Relaxed point defects in ZrNi4Sn (F-43m)

Each is one defect in a periodic cell, named by the atoms that it adds and removes. Nearby atoms may have rearranged, and its site needn't be the most stable one. Unless it was free, the lattice is the bulk crystal's, which may come from another functional.

One interstitial C atom (CNi32Sn8Zr8, net moment 6.9 μB), relaxed in r2SCAN with the lattice free:
49
Lattice="-6.9387 -0.0684 6.9388 0 6.8704 6.8703 -6.8704 0 -6.8703" pbc="T T T"
Ni -7.74 0.813 -4.311
Zr -10.271 0.03 -3.283
Ni -5.998 0.813 -2.57
Sn -8.279 2.022 -2.03
Ni -4.291 0.857 -0.865
Ni -11.347 0.767 -0.775
C -9.512 0.789 -0.798
Ni -5.998 2.561 -0.821
Ni -7.74 4.303 -0.821
Zr -7.026 0.03 -0.038
Zr -10.271 3.275 -0.038
Zr -3.482 3.334 0.043
Ni -2.574 0.857 0.852
Ni -7.766 2.535 0.928
Ni -6.053 4.248 0.908
Ni -9.534 0.767 1.037
Sn -12.077 1.599 1.767
Sn -5.197 1.619 1.758
Sn -8.682 5.104 1.758
Ni -7.791 0.801 2.65
Ni -9.5 2.51 2.65
Ni -2.618 2.561 2.559
Ni -4.347 4.248 2.615
Ni -11.151 4.292 2.57
Ni -6.053 5.954 2.615
Zr -6.91 3.391 3.471
Zr -3.482 6.819 3.528
Ni -11.249 2.529 4.333
Ni -4.367 2.535 4.327
Ni -2.618 4.303 4.301
Ni -7.766 5.934 4.327
Ni -6.089 0.801 4.352
Ni -9.5 4.212 4.352
Sn -8.637 1.664 5.198
Sn -5.197 5.104 5.243
Sn -12.077 5.095 5.263
Ni -2.574 6.01 6.005
Ni -6.089 2.51 6.061
Ni -7.791 4.212 6.061
Ni -9.534 5.825 6.095
Zr -0.097 6.819 6.913
Ni -6.009 4.292 7.712
Ni -4.293 6.008 7.725
Ni -7.772 2.529 7.81
Ni -11.288 5.884 7.849
Sn -8.702 5.095 8.638
Ni -6.009 6.02 9.441
Zr -6.743 3.558 10.174
Ni -7.772 5.922 11.203
